Relaxed structures from a DFT study of these cases:
- tetrakis(ethylmethylamido)hafnium adsorbed on AlN(0001), with NH2 on three in four of the top Al atoms and NH3 on the rest
- the reaction N-H* + Hf(NEtMe)4 → N-Hf(NEtMe)3* + HNEtMe (Hf(NEtMe)4 = tetrakis(ethylmethylamido)hafnium) on AlN(0001), with NH2 on three in four of the top Al atoms and NH3 on the rest

They can include metastable forms and reference structures, such as a clean host or a free molecule. Learned potentials proposed many of the starting structures, and made any amorphous part.

A slab (Al48C12H68HfN64), relaxed in r2SCAN+rVV10 with the first 57 atoms held:
193
Lattice="10.7517 0 0 -5.3759 9.3113 0 0 0 35" pbc="T T F"
H 1.787 0.009 6
H -0.886 1.552 6
H 1.786 3.095 6
H 7.163 3.113 6
H 4.49 4.656 6
H 1.787 6.216 6
H 7.163 6.199 6
H -0.885 7.759 6
H 1.787 9.303 6
N 7.169 0.002 7.022
N 4.48 1.552 7.023
N 9.854 1.552 7.022
N 1.793 3.106 7.022
N 7.169 3.103 7.022
N -0.896 4.656 7.023
N 4.478 4.656 7.022
N -3.583 6.209 7.023
N 1.793 6.206 7.022
N -0.897 7.76 7.023
N 4.48 7.759 7.023
N -3.583 9.31 7.023
Al 3.621 0.063 7.587
Al 0.896 1.552 7.617
Al 6.199 1.552 7.587
Al 3.62 3.04 7.587
Al -1.755 3.167 7.587
Al 0.823 4.656 7.587
Al 6.272 4.656 7.617
Al -1.755 6.144 7.587
Al 3.62 6.271 7.587
Al 0.896 7.76 7.617
Al 6.199 7.759 7.587
Al 3.621 9.248 7.587
N 3.584 0 9.482
N 8.96 0 9.482
N 0.896 1.552 9.482
N 6.272 1.552 9.482
N -1.792 3.104 9.482
N 3.584 3.104 9.482
N 0.896 4.656 9.482
N 6.272 4.656 9.482
N -1.792 6.208 9.482
N 3.584 6.208 9.482
N -4.48 7.759 9.482
N 0.896 7.759 9.482
Al 1.792 0 10.07
Al 7.168 0 10.07
Al -0.896 1.552 10.07
Al 4.48 1.552 10.07
Al 1.792 3.104 10.07
Al 7.168 3.104 10.07
Al -0.896 4.656 10.07
Al 4.48 4.656 10.07
Al -3.584 6.208 10.07
Al 1.792 6.208 10.07
Al -0.896 7.759 10.07
Al 4.48 7.759 10.07
N 1.79 0.007 11.946
N 7.162 6.204 11.945
N -0.889 7.757 11.946
N -0.892 1.548 11.952
N 4.48 1.553 11.958
N 1.786 3.103 11.951
N 7.169 3.108 11.952
N -0.895 4.654 11.957
N 4.483 4.651 11.95
N 1.794 6.213 11.951
N 4.478 7.759 11.958
N 1.788 9.31 11.952
Al 8.954 0.003 12.57
Al 0.896 1.554 12.584
Al 6.277 1.555 12.566
Al 3.575 3.107 12.566
Al 8.961 3.096 12.566
Al 0.903 4.661 12.565
Al 6.271 4.655 12.58
Al -1.798 6.212 12.553
Al 3.586 6.199 12.566
Al -4.474 7.763 12.554
Al 0.898 7.76 12.581
Al -1.793 9.304 12.553
N -1.782 3.094 14.45
N 0.901 4.675 14.45
N -1.805 6.211 14.428
N 3.599 6.193 14.45
N -4.471 7.767 14.429
N -1.79 9.298 14.429
N 0.897 1.554 14.463
N 6.273 1.562 14.45
N 3.564 3.099 14.451
N 6.271 4.656 14.457
N 0.897 7.76 14.46
N 3.573 9.308 14.456
Al 4.472 1.544 14.97
Al -0.9 4.663 14.968
Al 4.489 7.757 14.974
Al 1.801 0.004 15.064
Al 7.154 0.005 15.092
Al 9.861 1.539 15.093
Al 1.768 3.113 15.088
Al 7.177 3.113 15.08
Al 4.487 4.631 15.081
Al 1.81 6.225 15.077
Al 7.159 6.213 15.064
Al -0.897 7.749 15.062
N 1.867 0.094 16.927
N 7.001 0.051 16.938
N 9.887 1.38 16.938
N 4.422 1.467 16.902
N 1.579 3.157 16.927
N 7.301 3.214 16.92
N 4.536 4.435 16.921
N -0.939 4.749 16.898
N 7.038 6.224 16.927
N 1.955 6.361 16.918
N -0.853 7.632 16.923
N 4.579 7.741 16.907
H 1.003 0.545 17.229
H 5.209 0.884 17.215
H 3.518 1.032 17.181
H -1.833 4.36 17.223
H 7.06 5.251 17.231
H -0.872 5.757 17.16
H 5.415 7.18 17.179
H -0.028 8.138 17.244
H 4.685 8.711 17.227
H 4.52 2.42 17.264
H -0.161 4.194 17.267
H 3.708 7.34 17.27
H 7.182 0.913 17.431
H 9.048 1.084 17.414
H 7.983 2.642 17.395
H 1.777 4 17.447
H 3.674 4.186 17.388
H 2.589 5.723 17.378
H -2.929 6.645 17.41
H -1.62 8.094 17.399
H -3.529 8.507 17.397
H -0.387 2.084 17.487
H 1.83 2.361 17.498
H 6.452 3.284 17.467
H 5.046 5.086 17.502
H 1.13 6.472 17.491
H 1.977 8.574 17.467
H 3.292 2.942 19.233
H -0.166 5.692 19.326
H 7.889 2.033 19.394
H 7.57 4.367 19.459
H 1.57 1.108 19.58
H 2.644 5.357 19.606
H 0.884 7.065 19.71
H 9.445 1.389 19.882
H 4.345 5.043 19.989
H -0.859 7.148 20.021
C 0.016 6.485 20.064
C 8.595 1.981 20.238
C 3.062 3.328 20.24
C 3.316 4.823 20.283
C 7.953 4.289 20.488
C 1.516 1.533 20.594
N 1.712 2.973 20.612
N -1.711 3.325 20.577
H -2.461 5.284 20.792
H 3.775 2.818 20.914
H 0.533 1.263 21.007
H 7.578 0.248 21.067
H 7.101 4.031 21.136
H 2.265 1.016 21.215
H 3.151 5.221 21.287
C 7.916 1.237 21.389
Hf 0.086 3.89 21.427
N 0.248 5.911 21.375
H -0.444 8.635 21.734
H 7.044 1.782 21.756
H 1.642 7.319 22.062
H 8.611 1.11 22.224
C 0.677 6.876 22.368
C -0.314 8.01 22.619
H -1.293 7.615 22.903
H 2.193 2.627 23.201
H 8.214 3.624 23.155
H 0.861 6.337 23.302
N 0.228 3.359 23.399
H 0.045 8.654 23.425
H -1.793 5.192 23.5
C -2.038 4.213 23.926
C 1.413 2.729 23.957
H 1.191 1.726 24.354
C -0.788 3.51 24.424
H 8.009 4.372 24.743
H -1.063 2.524 24.836
H 1.825 3.319 24.789
H -0.366 4.078 25.27

A slab (Al48C9H59HfN63), relaxed in r2SCAN+rVV10 with the first 57 atoms held:
180
Lattice="10.7517 0 0 -5.3759 9.3113 0 0 0 35" pbc="T T F"
H 1.787 0.009 6
H -0.886 1.552 6
H 1.786 3.095 6
H 7.163 3.113 6
H 4.49 4.656 6
H 1.787 6.216 6
H 7.163 6.199 6
H -0.885 7.759 6
H 1.787 9.303 6
N 7.169 0.002 7.022
N 4.48 1.552 7.023
N 9.854 1.552 7.022
N 1.793 3.106 7.022
N 7.169 3.103 7.022
N -0.896 4.656 7.023
N 4.478 4.656 7.022
N -3.583 6.209 7.023
N 1.793 6.206 7.022
N -0.897 7.76 7.023
N 4.48 7.759 7.023
N -3.583 9.31 7.023
Al 3.621 0.063 7.587
Al 0.896 1.552 7.617
Al 6.199 1.552 7.587
Al 3.62 3.041 7.587
Al -1.755 3.167 7.587
Al 0.823 4.656 7.587
Al 6.272 4.656 7.617
Al -1.755 6.144 7.587
Al 3.62 6.271 7.587
Al 0.896 7.76 7.617
Al 6.199 7.759 7.587
Al 3.621 9.248 7.587
N 3.584 0 9.482
N 8.96 0 9.482
N 0.896 1.552 9.482
N 6.272 1.552 9.482
N -1.792 3.104 9.482
N 3.584 3.104 9.482
N 0.896 4.656 9.482
N 6.272 4.656 9.482
N -1.792 6.207 9.482
N 3.584 6.207 9.482
N -4.48 7.759 9.482
N 0.896 7.759 9.482
Al 1.792 0 10.07
Al 7.168 0 10.07
Al -0.896 1.552 10.07
Al 4.48 1.552 10.07
Al 1.792 3.104 10.07
Al 7.168 3.104 10.07
Al -0.896 4.656 10.07
Al 4.48 4.656 10.07
Al -3.584 6.207 10.07
Al 1.792 6.207 10.07
Al -0.896 7.759 10.07
Al 4.48 7.759 10.07
N 1.793 0.006 11.945
N 1.79 3.1 11.949
N 4.483 4.653 11.948
N 7.166 6.201 11.945
N -0.89 7.762 11.95
N -0.893 1.548 11.955
N 4.482 1.552 11.956
N 7.161 3.103 11.953
N -0.896 4.654 11.953
N 1.79 6.215 11.954
N 4.481 7.762 11.959
N 1.789 9.31 11.953
Al 3.584 0.002 12.572
Al 8.952 0.002 12.567
Al 6.269 1.548 12.58
Al 0.901 1.552 12.58
Al 3.582 3.103 12.577
Al 8.954 3.099 12.554
Al 0.902 4.654 12.558
Al 6.268 4.654 12.577
Al -1.793 6.213 12.553
Al 3.587 6.2 12.559
Al -4.467 7.762 12.551
Al 0.894 7.766 12.58
N 3.574 3.107 14.449
N 8.954 3.101 14.433
N 0.896 4.663 14.439
N -1.791 6.211 14.43
N 3.593 6.206 14.439
N -4.461 7.757 14.425
N -1.797 9.306 14.445
N 6.282 1.542 14.471
N 0.898 1.55 14.459
N 6.269 4.656 14.455
N 0.896 7.773 14.469
N 3.57 9.305 14.464
Al -0.899 4.656 14.967
Al 1.797 6.213 15.043
Al 4.502 7.752 14.957
Al 1.798 0.003 15.077
Al 7.153 0.003 15.095
Al -0.89 1.554 15.051
Al 4.476 1.554 15.085
Al 1.786 3.108 15.09
Al 7.165 3.111 15.064
Al 4.473 4.645 15.091
Al -3.58 6.2 15.054
Al -0.901 7.763 15.066
N 1.809 0.017 16.935
N 9.835 1.498 16.912
N 4.448 1.611 16.912
N 1.617 3.137 16.947
N 7.207 3.11 16.94
N -0.908 4.649 16.91
N 4.354 4.63 16.94
N 7.126 6.214 16.925
N 1.949 6.335 16.881
N -0.88 7.641 16.936
N 4.656 7.688 16.902
H 8.364 0.223 17.119
H 5.545 7.178 17.125
H 2.096 8.124 17.07
N 2.014 9.184 17.077
H 7.15 2.142 17.243
H -0.062 4.135 17.222
H -1.76 4.171 17.234
H -0.911 5.63 17.233
H 2.676 5.676 17.184
H 3.647 1.09 17.262
H -0.094 1.992 17.258
H 9.072 2.052 17.289
H 1.966 2.269 17.346
H 6.311 3.479 17.256
H 4.325 3.653 17.253
H 2.233 3.841 17.342
H 7.094 5.277 17.312
H -2.783 6.622 17.322
H 3.858 7.187 17.292
H 0.025 7.923 17.294
H -1.52 8.334 17.317
H 4.702 8.643 17.274
H 1.015 0.483 17.357
H 5.258 1.305 17.43
H -3.542 8.417 17.377
H 5.028 5.13 17.505
H 1.148 6.221 17.488
H 3.586 1.066 19.315
H 8.137 2.541 19.281
Hf 1.715 9.302 19.303
H 2.538 5.693 19.447
H 3.429 7.201 19.394
H -0.93 8.864 19.353
H -0.879 2.453 19.504
H 4.699 3.081 19.529
H 0.225 5.702 19.666
H 0.165 0.45 19.924
C 4.329 0.503 19.895
N 5.605 1.221 19.87
C 8.915 2.137 19.94
C 2.649 6.664 19.947
N 1.396 7.412 19.938
N 8.844 0.68 20.015
H 6.376 3.166 20.088
C 5.439 2.623 20.2
H -0.654 7.126 20.196
C 0.276 6.574 20.339
H 4.659 8.34 20.471
C 10.073 0.116 20.55
H 8.802 2.618 20.918
H 3.036 6.493 20.959
H 5.096 2.763 21.232
H -2.503 8.938 21.227
C 3.793 0.213 21.291
H 3.56 1.135 21.826
C 0.354 6.08 21.78
H 1.206 5.415 21.933
H -0.854 8.964 21.88
C 10.345 0.492 22.004
H -0.549 5.522 22.036
H -0.258 1.566 22.123
H -4.88 9.303 22.361
H 0.449 6.92 22.471
H 9.508 0.19 22.639

A slab (Al48C9H59HfN63), relaxed in r2SCAN+rVV10 with the first 57 atoms held:
180
Lattice="10.7517 0 0 -5.3759 9.3113 0 0 0 35" pbc="T T F"
H 1.787 0.009 6
H -0.886 1.552 6
H 1.786 3.095 6
H 7.163 3.113 6
H 4.49 4.656 6
H 1.787 6.216 6
H 7.163 6.199 6
H -0.885 7.759 6
H 1.787 9.303 6
N 7.169 0.002 7.022
N 4.48 1.552 7.023
N 9.854 1.552 7.022
N 1.793 3.106 7.022
N 7.169 3.103 7.022
N -0.896 4.656 7.023
N 4.478 4.656 7.022
N -3.583 6.209 7.023
N 1.793 6.206 7.022
N -0.897 7.76 7.023
N 4.48 7.759 7.023
N -3.583 9.31 7.023
Al 3.621 0.063 7.587
Al 0.896 1.552 7.617
Al 6.199 1.552 7.587
Al 3.62 3.04 7.587
Al -1.755 3.167 7.587
Al 0.823 4.656 7.587
Al 6.272 4.656 7.617
Al -1.755 6.144 7.587
Al 3.62 6.271 7.587
Al 0.896 7.76 7.617
Al 6.199 7.759 7.587
Al 3.621 9.248 7.587
N 3.584 0 9.482
N 8.96 0 9.482
N 0.896 1.552 9.482
N 6.272 1.552 9.482
N -1.792 3.104 9.482
N 3.584 3.104 9.482
N 0.896 4.656 9.482
N 6.272 4.656 9.482
N -1.792 6.208 9.482
N 3.584 6.208 9.482
N -4.48 7.759 9.482
N 0.896 7.759 9.482
Al 1.792 0 10.07
Al 7.168 0 10.07
Al -0.896 1.552 10.07
Al 4.48 1.552 10.07
Al 1.792 3.104 10.07
Al 7.168 3.104 10.07
Al -0.896 4.656 10.07
Al 4.48 4.656 10.07
Al -3.584 6.208 10.07
Al 1.792 6.208 10.07
Al -0.896 7.759 10.07
Al 4.48 7.759 10.07
N 1.794 0.002 11.95
N -0.894 1.55 11.948
N 1.79 3.1 11.948
N 4.488 4.658 11.949
N 1.792 6.21 11.947
N 1.788 9.309 11.947
N 4.482 1.55 11.956
N 7.163 3.107 11.952
N -0.9 4.658 11.957
N 7.167 6.206 11.954
N -0.894 7.76 11.952
N 4.481 7.76 11.957
Al 3.584 0 12.577
Al 8.953 0.002 12.558
Al 0.896 1.548 12.571
Al 6.274 1.551 12.574
Al 3.587 3.107 12.562
Al 8.954 3.099 12.557
Al 0.899 4.655 12.554
Al 6.274 4.658 12.587
Al -1.796 6.215 12.57
Al 3.585 6.202 12.561
Al -4.473 7.762 12.569
Al 0.895 7.76 12.566
N 0.892 1.544 14.444
N 3.584 3.113 14.432
N 8.958 3.098 14.437
N 0.894 4.66 14.432
N 3.58 6.204 14.445
N 0.899 7.754 14.441
N 3.571 9.309 14.442
N 6.287 1.544 14.459
N 6.279 4.659 14.468
N -1.791 6.216 14.464
N -4.48 7.766 14.452
N -1.786 9.305 14.461
Al 4.482 1.563 15.048
Al 1.793 3.099 15.045
Al -0.898 4.656 14.974
Al 4.472 7.754 14.973
Al 1.802 0.007 15.086
Al -0.893 1.547 15.05
Al 7.169 3.104 15.075
Al 4.479 4.646 15.089
Al 1.787 6.21 15.051
Al 7.161 6.214 15.101
Al -0.876 7.758 15.075
Al 1.788 9.291 15.068
N 1.853 0.001 16.924
N 9.868 1.445 16.913
N 4.59 1.502 16.884
N 1.678 3.089 16.894
N 7.264 3.25 16.939
N -0.913 4.53 16.905
N 4.38 4.735 16.936
N 1.788 6.121 16.942
N 7.055 6.329 16.943
N 4.515 7.849 16.9
N -0.74 7.8 16.972
N 1.776 9.202 16.972
H -0.14 3.882 17.147
H -1.826 4.08 17.145
H 4.605 8.865 17.117
H 1.816 2.135 17.222
H 1.236 5.294 17.153
H 2.741 5.768 17.155
H 5.36 7.351 17.211
H -0.832 8.814 17.155
H 8.02 0.279 17.334
H 6.406 0.534 17.254
H -0.053 1.872 17.31
H 5.295 2.109 17.281
H 2.387 3.65 17.349
H 6.518 3.834 17.301
H -3.493 7.263 17.293
H -1.589 7.381 17.347
H 3.739 1.684 17.396
H 9.106 1.941 17.359
H 4.348 3.86 17.441
H 5.098 5.309 17.369
H 2.708 0.042 17.451
H 7.275 2.425 17.525
H -0.781 5.351 17.503
H 3.738 7.523 17.491
H 1.081 0.171 17.551
H 7.423 5.636 17.578
Hf 0.993 7.588 18.551
H 1.354 4.332 19.039
H 9.09 0.243 19.155
H -1.966 8.793 19.278
H 3.818 1.185 19.403
N 2.911 7.614 19.422
H 2.856 5.523 19.501
N 0.036 5.934 19.453
H -0.248 3.838 19.558
H -1.968 5.308 19.632
N 0.066 9.178 19.58
H 7.291 0.88 19.683
H 5.873 1.938 19.673
C 0.54 4.595 19.71
H 4.448 6.209 19.725
H 4.875 8.346 19.685
C 4.049 0.187 19.819
H -1.702 7.036 19.83
C 3.827 8.676 19.793
C 6.265 0.97 20.039
C 3.381 6.35 19.982
C -1.28 6.06 20.07
H 0.907 4.47 20.737
H 3.705 9.01 20.832
H 6.325 1.047 21.134
C 3.627 0.194 21.288
H 2.556 0.395 21.374
C 3.212 6.23 21.493
C -1.292 5.88 21.587
H 4.153 0.97 21.847
H 3.538 5.247 21.843
H 2.161 6.365 21.762
H -1.537 8.547 21.76
H -1.048 4.857 21.873
H -2.281 6.109 21.99
H 3.799 6.982 22.024
H -0.563 6.547 22.051

A slab (Al48C12H68HfN64), relaxed in r2SCAN+rVV10 with the first 57 atoms held:
193
Lattice="10.7517 0 0 -5.3759 9.3113 0 0 0 35" pbc="T T F"
H 1.787 0.009 6
H -0.886 1.552 6
H 1.786 3.095 6
H 7.163 3.113 6
H 4.49 4.656 6
H 1.787 6.216 6
H 7.163 6.199 6
H -0.885 7.759 6
H 1.787 9.303 6
N 7.169 0.002 7.022
N 4.48 1.552 7.023
N 9.854 1.552 7.022
N 1.793 3.106 7.022
N 7.169 3.103 7.022
N -0.896 4.656 7.023
N 4.478 4.656 7.022
N -3.583 6.209 7.023
N 1.793 6.206 7.022
N -0.897 7.76 7.023
N 4.48 7.759 7.023
N -3.583 9.31 7.023
Al 3.621 0.063 7.587
Al 0.896 1.552 7.617
Al 6.199 1.552 7.587
Al 3.62 3.041 7.587
Al -1.755 3.167 7.587
Al 0.823 4.656 7.587
Al 6.272 4.656 7.617
Al -1.755 6.144 7.587
Al 3.62 6.271 7.587
Al 0.896 7.76 7.617
Al 6.199 7.759 7.587
Al 3.621 9.248 7.587
N 3.584 0 9.482
N 8.96 0 9.482
N 0.896 1.552 9.482
N 6.272 1.552 9.482
N -1.792 3.104 9.482
N 3.584 3.104 9.482
N 0.896 4.656 9.482
N 6.272 4.656 9.482
N -1.792 6.207 9.482
N 3.584 6.207 9.482
N -4.48 7.759 9.482
N 0.896 7.759 9.482
Al 1.792 0 10.07
Al 7.168 0 10.07
Al -0.896 1.552 10.07
Al 4.48 1.552 10.07
Al 1.792 3.104 10.07
Al 7.168 3.104 10.07
Al -0.896 4.656 10.07
Al 4.48 4.656 10.07
Al -3.584 6.207 10.07
Al 1.792 6.207 10.07
Al -0.896 7.759 10.07
Al 4.48 7.759 10.07
N 1.791 0.005 11.948
N -0.89 1.552 11.947
N 7.165 3.109 11.948
N 7.163 6.204 11.948
N -0.891 7.757 11.949
N 1.788 9.305 11.948
N 4.478 1.553 11.957
N 1.789 3.103 11.955
N -0.894 4.657 11.957
N 4.482 4.654 11.955
N 1.792 6.21 11.954
N 4.48 7.757 11.957
Al 8.957 0.004 12.555
Al 0.898 1.553 12.581
Al 6.277 1.552 12.556
Al 3.579 3.107 12.572
Al 8.957 3.1 12.556
Al 0.901 4.659 12.572
Al 6.271 4.657 12.584
Al -1.798 6.212 12.559
Al 3.583 6.202 12.571
Al -4.473 7.762 12.56
Al 0.896 7.756 12.584
Al -1.793 9.305 12.558
N 8.957 0.006 14.43
N 6.279 1.551 14.432
N 8.955 3.1 14.432
N -1.804 6.211 14.439
N -4.472 7.767 14.439
N -1.79 9.301 14.436
N 0.898 1.553 14.461
N 3.577 3.1 14.461
N 0.895 4.664 14.46
N 6.271 4.657 14.464
N 3.59 6.203 14.459
N 0.897 7.753 14.464
Al 4.488 1.542 14.975
Al -0.909 4.654 14.978
Al 4.483 7.77 14.975
Al 1.799 0.009 15.072
Al 7.168 0.001 15.067
Al 9.853 1.551 15.065
Al 1.779 3.106 15.089
Al 7.17 3.102 15.074
Al 4.485 4.646 15.091
Al 1.801 6.213 15.098
Al 7.157 6.211 15.075
Al -0.894 7.751 15.068
N 1.883 0.084 16.934
N 4.532 1.457 16.913
N 9.88 1.505 16.925
N 1.637 3.147 16.934
N 7.2 3.157 16.936
N 4.512 4.506 16.934
N -1.001 4.67 16.917
N 1.901 6.298 16.946
N 7.059 6.252 16.94
N -0.879 7.65 16.928
N 4.54 7.84 16.908
N 1.736 9.307 16.927
H 5.376 0.918 17.19
H 3.666 0.99 17.231
H -0.075 2.074 17.219
H 6.313 3.573 17.227
H -1.887 4.206 17.198
H -0.98 5.658 17.225
H 5.387 7.333 17.221
H 1.828 8.33 17.215
H 4.583 8.838 17.189
H 1.091 0.583 17.327
H 4.6 2.406 17.29
H -0.209 4.149 17.3
H 7.006 5.32 17.336
H 3.701 7.421 17.312
H -0.046 8.071 17.325
H 7.902 0.447 17.373
H 9.088 1.959 17.366
H 7.202 2.255 17.398
H 1.786 4.036 17.391
H 3.67 4.168 17.377
H 2.612 5.762 17.424
H -2.865 6.647 17.375
H -1.635 8.158 17.373
H -3.548 8.484 17.376
H 2.021 2.414 17.515
H 4.925 5.197 17.546
H 1.079 6.343 17.532
H 10.508 0.338 19.214
H 3.53 3.053 19.231
H -0.091 6.675 19.43
H 1.191 7.875 19.43
H 5.942 8.12 19.547
H 7.388 0.626 19.616
H 5.718 3.697 19.589
H 6.44 6.059 19.662
H 8.804 1.671 19.786
H 2.173 3.977 19.904
C 5.341 8.91 19.998
C 3.195 3.646 20.096
C 0.537 7.296 20.092
H -0.916 8.896 20.143
C 8.053 1.103 20.339
N 4.075 4.774 20.332
C 5.449 4.316 20.462
C 6.434 5.464 20.578
N 4.134 8.364 20.579
H 7.449 5.093 20.739
H 0.585 0.095 20.763
C -0.378 8.257 20.848
H 7.466 1.814 20.926
N 1.365 6.436 20.918
H 3.172 2.947 20.951
H -0.061 4.88 21.032
Hf 3.391 6.548 21.137
C 8.709 0.071 21.253
H 5.546 3.652 21.341
H 6.192 6.117 21.427
H -1.121 7.724 21.444
H 0.199 8.9 21.518
C 0.597 5.476 21.686
H 2.537 8.88 21.833
H 9.326 0.599 22.001
H 1.259 4.775 22.203
H -0.035 5.943 22.452
H 3.542 4.241 23.022
N 3.805 6.321 23.12
H 4.504 8.249 23.47
C 3.675 5.03 23.768
C 4.156 7.385 24.045
H 4.579 4.782 24.344
H 2.163 8.17 24.356
H 2.822 4.974 24.458
H 5.009 7.067 24.666
C 3.009 7.824 24.954
H 2.662 7.004 25.584
H 3.323 8.638 25.612
